Relaxed structures from a DFT study of an N vacancy near the interface of Al2O3 on GaN(0001)

They can include metastable forms and reference structures, such as a clean host or a free molecule. Learned potentials proposed many of the starting structures, and made any amorphous part.

A periodic cell (Al104Ga150H8N149O158, charge -3), relaxed in HSE06:
569
Lattice="11.037 11.47 0 -11.92 11.47 0 -0.3313 -0.3754 23.6772" pbc="T T T"
N -3.629 5.481 0.046
N 0.788 10.081 0.012
N -4.051 16.969 0.041
N 0.358 21.562 0.043
N 2.536 4.003 0.06
N -0.524 4.765 0.113
N 6.976 8.554 0.149
N -3.176 13.927 0.111
N 8.297 13.918 0.115
N 2.082 15.47 0.085
N -0.963 16.259 0.118
N 0.341 1.685 0.191
N 4.758 6.265 0.17
N 1.689 7.059 0.24
N -1.451 7.831 0.241
N -4.534 8.551 0.153
N -7.579 9.367 0.191
N 3.919 9.362 0.179
N -5.384 11.644 0.237
N 6.1 11.639 0.228
N -0.108 13.158 0.181
N 4.297 17.733 0.168
N -2.332 10.886 0.264
N 9.163 10.891 0.275
N 1.243 18.533 0.259
N -1.865 19.305 0.288
Ga 2.543 10.618 0.718
Ga 4.71 12.942 0.67
Ga -6.758 12.96 0.681
Ga -9.759 13.671 0.699
Ga 1.714 13.655 0.699
Ga -4.559 15.21 0.677
Ga 6.907 15.196 0.681
Ga -7.606 15.941 0.747
Ga -1.003 3.004 0.771
Ga 1.226 5.238 0.78
Ga -1.899 6.002 0.771
Ga -4.929 6.746 0.771
Ga 3.482 7.574 0.806
Ga 0.325 8.346 0.795
Ga -5.814 9.831 0.833
Ga 5.675 9.825 0.825
Ga -8.931 10.634 0.752
Ga -0.519 11.333 0.772
Ga -3.618 12.2 0.848
Ga -1.444 14.481 0.769
Ga 3.867 15.935 0.754
Ga 0.782 16.712 0.805
Ga -2.339 17.475 0.803
Ga -5.358 18.221 0.774
Ga 3.04 19.044 0.825
Ga -0.094 19.83 0.84
Ga -0.95 22.811 0.803
Ga -2.798 9.076 0.858
Ga 8.693 9.085 0.882
Ga 7.858 12.195 0.851
N 2.112 2.206 2.666
N -0.98 2.969 2.713
N 4.307 4.494 2.702
N 1.226 5.261 2.716
N -1.874 6.014 2.716
N -4.955 6.79 2.725
N 6.532 6.791 2.728
N 3.439 7.567 2.734
N 0.343 8.335 2.727
N -8.939 10.63 2.713
N 2.541 10.628 2.675
N -0.534 11.384 2.71
N 10.954 11.378 2.74
N -6.737 12.921 2.668
N 4.74 12.913 2.655
N 1.667 13.675 2.664
N -1.423 14.45 2.718
N -4.527 15.205 2.677
N 6.948 15.197 2.67
N 3.861 15.963 2.712
N 0.782 16.737 2.744
N -2.766 9.098 2.779
N 8.725 9.094 2.803
N -5.836 9.863 2.764
N 5.653 9.857 2.753
N -3.636 12.169 2.772
N 7.845 12.161 2.772
N -2.31 17.49 2.753
N 2.993 19.038 2.758
N -0.088 19.805 2.771
Ga 2.986 12.405 3.335
Ga -6.285 14.697 3.344
Ga 5.193 14.685 3.335
Ga 0.354 1.705 3.362
Ga 2.548 3.985 3.356
Ga -0.541 4.756 3.366
Ga -3.638 5.502 3.351
Ga 4.758 6.278 3.355
Ga 1.667 7.049 3.363
Ga -1.432 7.804 3.356
Ga -4.524 8.573 3.401
Ga 6.955 8.57 3.409
Ga -7.611 9.363 3.381
Ga 3.865 9.362 3.355
Ga 0.792 10.119 3.364
Ga -2.302 10.885 3.387
Ga 9.178 10.887 3.401
Ga -5.414 11.663 3.374
Ga 6.062 11.657 3.368
Ga -8.49 12.418 3.353
Ga -0.093 13.168 3.353
Ga -3.198 13.959 3.377
Ga 8.283 13.956 3.369
Ga 2.103 15.446 3.363
Ga -0.983 16.223 3.394
Ga -4.084 16.975 3.371
Ga 4.32 17.745 3.362
Ga 1.23 18.517 3.4
Ga -1.864 19.277 3.396
Ga 0.353 21.588 3.408
N 0.347 1.699 5.313
N 2.54 3.99 5.3
N -0.546 4.752 5.302
N -3.638 5.52 5.296
N 4.753 6.293 5.295
N 1.657 7.05 5.287
N -1.44 7.807 5.285
N -4.521 8.595 5.337
N 6.962 8.588 5.344
N -7.616 9.363 5.327
N 3.865 9.369 5.289
N 0.785 10.132 5.287
N -2.301 10.888 5.328
N 9.182 10.883 5.341
N -5.409 11.662 5.319
N 6.073 11.658 5.309
N -8.501 12.416 5.309
N 2.98 12.418 5.285
N -0.1 13.174 5.303
N -3.19 13.948 5.331
N 8.293 13.943 5.315
N -6.287 14.707 5.301
N 5.195 14.699 5.288
N 2.092 15.459 5.317
N -0.986 16.226 5.344
N -4.082 16.994 5.32
N 4.312 17.765 5.31
N 1.219 18.516 5.344
N -1.862 19.28 5.342
N 0.34 21.579 5.346
Ga 4.298 4.519 5.949
Ga -4.947 6.802 5.949
Ga 3.415 7.58 5.94
Ga 0.33 8.339 5.92
Ga 6.962 15.214 5.949
Ga 3.869 15.973 5.93
Ga -0.092 -0.075 5.992
Ga 2.099 2.225 5.986
Ga -0.974 2.979 5.973
Ga 1.214 5.277 5.971
Ga -1.866 6.03 5.953
Ga 6.506 6.801 5.969
Ga -8.048 7.572 5.957
Ga -2.73 9.092 5.968
Ga 8.736 9.095 5.98
Ga -5.843 9.877 5.968
Ga 5.622 9.872 5.959
Ga -8.937 10.639 5.98
Ga 2.541 10.632 5.959
Ga -0.529 11.387 5.981
Ga -3.634 12.152 5.971
Ga 7.842 12.157 5.96
Ga -6.737 12.931 5.961
Ga 4.737 12.921 5.95
Ga 1.657 13.67 5.975
Ga -1.416 14.433 5.985
Ga -4.527 15.216 5.969
Ga 0.777 16.732 5.993
Ga -2.322 17.498 5.977
Ga -0.103 19.795 5.992
N 3.418 7.606 7.847
N 0.294 8.379 7.801
N -0.08 -0.094 7.941
N 2.09 2.222 7.943
N -0.974 2.954 7.918
N -4.072 3.748 7.89
N 4.288 4.539 7.891
N 1.192 5.264 7.893
N -1.874 6.021 7.885
N -4.944 6.825 7.887
N 6.513 6.823 7.91
N -8.057 7.581 7.902
N -2.726 9.102 7.902
N 8.76 9.094 7.924
N -5.852 9.897 7.912
N 5.636 9.894 7.891
N -8.949 10.637 7.925
N 2.54 10.647 7.887
N -0.526 11.399 7.92
N -3.639 12.148 7.921
N 7.851 12.146 7.902
N -6.75 12.94 7.905
N 4.727 12.933 7.891
N 1.648 13.679 7.929
N -1.412 14.43 7.94
N -4.529 15.221 7.917
N 3.864 15.99 7.869
N -2.331 17.497 7.924
N -0.101 19.786 7.941
N 0.766 16.736 7.96
Ga -2.746 2.463 8.536
Ga -6.708 6.307 8.491
Ga 4.703 6.354 8.531
Ga -4.491 8.629 8.521
Ga 6.962 8.626 8.521
Ga -7.614 9.372 8.544
Ga 6.066 11.68 8.546
Ga -3.196 13.932 8.543
Ga -6.322 14.735 8.529
Ga 5.192 14.712 8.506
Ga 2.123 15.449 8.546
Ga 0.332 1.686 8.61
Ga 2.519 4.041 8.573
Ga -0.563 4.763 8.588
Ga -3.624 5.54 8.55
Ga -1.378 7.798 8.569
Ga 3.848 9.366 8.552
Ga -10.694 10.091 8.609
Ga 0.792 10.074 8.592
Ga -2.275 10.879 8.571
Ga 9.186 10.887 8.576
Ga -5.419 11.69 8.576
Ga -8.506 12.422 8.577
Ga 2.971 12.396 8.59
Ga -0.097 13.135 8.638
Ga -1.029 16.222 8.58
Ga -4.108 17.016 8.573
Ga 1.232 18.531 8.575
Ga -1.864 19.264 8.589
Ga 1.608 7.125 8.653
N -6.698 6.331 10.413
N -4.471 8.685 10.449
N 5.188 14.746 10.429
N -2.771 2.44 10.468
N 2.529 4.032 10.538
N -0.701 4.651 10.537
N -3.675 5.542 10.501
N 4.692 6.408 10.454
N -1.347 7.739 10.484
N 7.003 8.682 10.452
N -7.62 9.381 10.482
N 3.945 9.502 10.465
N 0.843 10.036 10.506
N -2.252 10.891 10.517
N 9.22 10.886 10.522
N -5.457 11.747 10.536
N 6.074 11.763 10.484
N -8.532 12.408 10.527
N 2.96 12.432 10.542
N -3.199 13.941 10.477
N -6.338 14.764 10.463
N 2.15 15.462 10.504
N -1.059 16.22 10.55
N -4.143 17.025 10.535
N -1.85 19.224 10.544
N 0.323 1.627 10.598
N -10.674 10.021 10.571
N -0.101 13.113 10.63
N 1.253 18.507 10.556
Ga 0.935 7.756 10.985
Ga -4.557 15.205 11.047
Ga 0.77 16.693 10.994
Ga 2.092 2.241 11.143
Ga -1.042 2.897 11.143
Ga -4.083 3.738 11.05
Ga 4.303 4.637 11.087
Ga 1.073 5.323 11.128
Ga -4.949 6.885 11.051
Ga 6.447 6.909 11.094
Ga -7.987 7.592 11.084
Ga -2.605 9.071 11.053
Ga 8.777 9.114 11.097
Ga -5.832 9.928 11.074
Ga 5.671 9.975 11.051
Ga 4.711 13.002 11.149
Ga -1.453 14.392 11.135
Ga 3.932 16.036 11.066
Ga -1.901 6.05 11.208
Ga 3.342 7.777 11.226
Ga -8.936 10.622 11.195
Ga 2.529 10.607 11.194
Ga -3.625 12.137 11.163
Ga 7.839 12.152 11.171
Ga -6.819 13.032 11.19
Ga 1.672 13.689 11.209
Ga -0.102 19.713 11.248
Ga -0.459 11.189 11.272
Ga -11.985 11.282 11.276
Ga -2.407 17.49 11.265
H -3.6 12.13 12.704
H 7.908 12.105 12.713
O -4.908 7.385 12.826
O 0.643 16.524 12.828
O 6.693 7.421 12.851
O -7.615 7.487 12.892
O 4.11 7.618 12.936
O -2.406 8.976 12.901
O -6.172 9.976 12.888
O 5.467 10.08 12.887
O 4.408 13.373 12.938
O -4.614 14.834 12.873
O 6.874 14.837 12.881
O 4.298 16.225 12.926
O -7.12 16.3 12.936
O -2.782 20.464 12.932
O 1.847 2.173 13.009
O 1.003 4.738 12.953
O -7.255 13.512 12.992
O -1.097 2.841 13.117
O -2.488 6.119 13.07
O -0.201 10.693 13.104
O -8.91 10.815 13.075
O 2.606 10.865 13.121
O 1.402 13.979 13.063
O -1.537 14.491 13.073
O -2.835 17.606 13.145
O -0.669 22.221 13.084
O -0.188 19.36 13.172
O 0.155 7.762 13.431
Al -3.333 7.685 13.625
Al 5.157 14.761 13.745
Al -3.684 19.159 13.676
Al 0.57 3.257 13.77
Al -6.19 8.359 13.797
Al 5.434 8.465 13.812
Al -6.296 14.839 13.758
Al 0.051 15.077 13.779
Al -2.767 2.882 13.897
Al 0.832 6.249 13.883
Al 4.104 6.168 13.902
Al 4.236 10.924 13.902
Al -3.2 14.358 13.89
Al 3.569 17.521 13.921
Al 0.39 17.865 13.929
Al -0.833 9.155 13.972
Al -7.339 10.849 13.973
Al -1.302 20.738 14.062
Al 1.159 11.09 14.348
Al -10.331 11.209 14.272
Al -8.874 13.79 14.351
Al 2.347 13.889 14.577
O 2.482 6.154 14.686
O -3.237 12.778 14.743
Al -2.128 5.718 14.788
O -4.556 8.621 14.844
O 8.186 12.805 14.803
O -0.725 16.715 14.822
O 1.969 17.674 14.777
O 7.043 8.622 14.877
Al -2.565 17.196 14.924
O -0.343 5.341 14.964
O -7.246 9.383 14.99
O 4.383 9.478 14.977
O -6.36 11.928 14.976
O 5.065 11.987 15.037
O -7.718 15.022 15.013
O 3.652 15.06 15.02
O -6.401 6.833 15.055
O 5.121 6.85 15.147
O -2.015 7.573 15.07
O -0.02 12.255 15.149
O -2.244 19.088 15.117
O 0.424 0.823 15.178
O -2.532 4.04 15.17
O -2.028 10.194 15.208
O 9.483 10.291 15.25
O -8.808 12.161 15.182
O -5.205 14.433 15.211
O -2.916 15.475 15.187
O 0.289 21.164 15.229
O 1.505 3.066 15.297
O 0.732 9.637 15.328
Al -1.754 11.917 15.349
O 2.563 12.263 15.289
O 6.191 14.472 15.252
Al 9.718 12.031 15.392
O 0.852 14.641 15.391
Al -4.875 12.631 15.57
Al 6.558 12.665 15.614
O -3.946 5.947 15.748
O -4.357 17.399 15.692
Al -3.548 9.652 15.89
Al 8.015 9.648 15.967
Al -4.999 7.32 16.117
Al 6.548 7.325 16.143
Al -4.007 4.245 16.317
Al -4.433 15.673 16.301
Al 2.523 6.514 16.411
O -4.224 11.1 16.534
Al -7.399 12.303 16.484
Al 4.03 12.317 16.512
Al 1.958 17.932 16.531
Al 0.696 2.084 16.621
Al 4.146 9.187 16.647
O 7.247 11.077 16.568
Al 0.173 13.374 16.634
Al -0.594 16.441 16.609
Al -0.142 5.274 16.712
Al -7.436 9.13 16.674
Al -7.583 15.416 16.723
Al 3.919 15.419 16.745
O -1.11 1.605 16.804
O 0.83 6.73 16.848
O 2.723 8.205 16.815
Al -1.967 7.671 16.855
O -8.943 8.205 16.856
Al 0.955 8.829 16.881
O -1.591 12.824 16.851
Al 0.551 20.654 16.882
O -2.166 17.257 16.962
O 0.318 17.829 16.987
Al -2.256 19.045 17.026
O -3.572 8.332 17.098
O -3.886 19.749 17.102
O -1.702 5.974 17.209
O -5.765 12.893 17.185
O 5.71 12.914 17.231
O -8.09 13.818 17.301
O 3.374 13.84 17.321
O 3.218 5.21 17.395
O -6.192 8.017 17.355
O 5.413 8.11 17.378
O -7.507 10.74 17.448
O -5.991 15.957 17.369
O 5.482 15.968 17.413
O 2.814 16.683 17.434
O -1.109 20.351 17.434
O 0.163 3.726 17.501
O -0.775 8.779 17.505
O 4.008 10.762 17.483
O -0.519 14.946 17.532
O -2.943 3.886 17.799
O -3.397 15.254 17.782
Al -1.962 2.486 18.032
Al -2.317 13.895 18.018
Al -4.763 11.827 18.061
Al 6.698 11.818 18.075
O 1.057 12.808 18.122
O -10.422 12.917 18.144
O 1.546 9.747 18.454
O -9.915 9.895 18.479
O 8.066 12.642 18.729
Al -2.837 16.794 18.691
Al -2.409 5.44 18.821
O -3.42 12.639 18.75
Al -8.587 13.8 18.989
Al 2.851 13.768 19
O -2.195 18.659 18.988
Al -6.428 7.663 19.073
Al 5.096 7.685 19.062
Al -1.624 20.789 19.101
Al -1.268 9.179 19.197
O -5.587 10.797 19.237
Al 1.064 11.353 19.161
Al -10.381 11.487 19.21
Al -6.011 16.101 19.186
Al 5.441 16.096 19.227
Al -7.401 10.65 19.343
O 5.93 10.788 19.273
O -0.65 10.931 19.322
O 1.676 15.129 19.345
O -1.064 22.515 19.287
Al 0.343 3.489 19.357
O 2.18 3.682 19.396
Al 2.945 5.331 19.358
O 4.668 6.012 19.394
O -1.836 7.258 19.415
O -7.747 8.812 19.414
O -2.829 10.111 19.384
O 8.707 10.118 19.367
Al 4.108 10.644 19.365
Al -0.142 14.895 19.403
Al 2.478 16.773 19.377
O -0.916 2.234 19.462
O -0.76 4.964 19.549
O 1.673 6.625 19.478
O 3.773 8.807 19.457
O -1.35 13.612 19.522
O -1.208 16.396 19.483
O 4.196 17.471 19.457
O 1.244 18.115 19.486
O 2.958 12.047 19.604
O -8.526 12.076 19.598
Al 1.492 19.924 19.646
Al 1.964 8.431 19.667
Al -2.064 11.914 19.666
Al 9.435 11.996 19.671
O -7.082 14.738 19.683
O 4.354 14.735 19.701
O -4.37 16.664 19.701
O -3.964 5.191 19.756
Al -0.623 18.119 19.8
Al -0.174 6.666 19.942
O -5.011 8.094 19.947
Al -4.399 9.686 19.876
Al 7.137 9.675 19.867
O 6.518 8.087 19.954
O -0.326 19.976 20.066
O 0.159 8.495 20.15
O -10.344 11.205 21.14
O 1.149 11.153 21.113
O 0.554 3.582 21.311
O 3.071 5.141 21.303
O -7.511 10.617 21.318
O 3.999 10.623 21.332
O 0.093 15.068 21.325
O 2.587 16.586 21.308
O -2.614 12.085 21.406
O 8.889 12.11 21.401
O -5.179 13.56 21.356
O 6.29 13.566 21.354
O 2.075 8.632 21.488
O -9.448 8.664 21.468
O -8.492 13.748 21.549
O 2.946 13.74 21.544
O -6.099 16.247 21.537
O -2.519 3.848 21.596
O -4.273 9.752 21.645
O 7.267 9.75 21.636
Al -6.665 14.416 21.565
Al 4.788 14.404 21.572
O -2.952 15.322 21.587
O 5.341 16.229 21.557
O -1.12 17.791 21.552
Al -3.899 5.111 21.686
O -0.629 6.293 21.666
O -6.675 7.638 21.748
O -1.478 9.256 21.716
Al 0.486 9.567 21.745
Al -8.751 11.927 21.683
Al 2.716 11.906 21.652
Al -4.306 16.596 21.651
O -3.877 18.384 21.727
O -1.872 20.737 21.746
Al 2.255 3.641 21.84
O -3.504 6.896 21.758
O 4.857 7.634 21.751
Al 0.039 21.075 21.773
Al -0.854 4.492 21.9
Al -4.87 8.059 21.898
Al 6.652 8.062 21.893
Al -3.563 13.594 21.899
Al 7.901 13.606 21.913
Al 1.787 15.096 21.877
Al -1.307 15.989 21.905
Al 4.495 5.895 21.993
Al -7.825 9.006 22.016
Al 3.692 9 22.003
Al 4.017 17.358 21.981
Al -1.871 7.505 22.066
Al -2.733 10.463 22.123
Al 8.782 10.482 22.134
Al -2.272 18.995 22.141
H -0.01 1.294 22.85
H -0.462 12.773 22.84
H 1.351 6.707 22.9
H -5.679 11.237 22.896
H 5.801 11.233 22.887
H 0.905 18.183 22.918
N 2.646 11.976 23.636
N -8.824 11.983 23.654
N -6.653 14.338 23.654
N 4.809 14.326 23.653
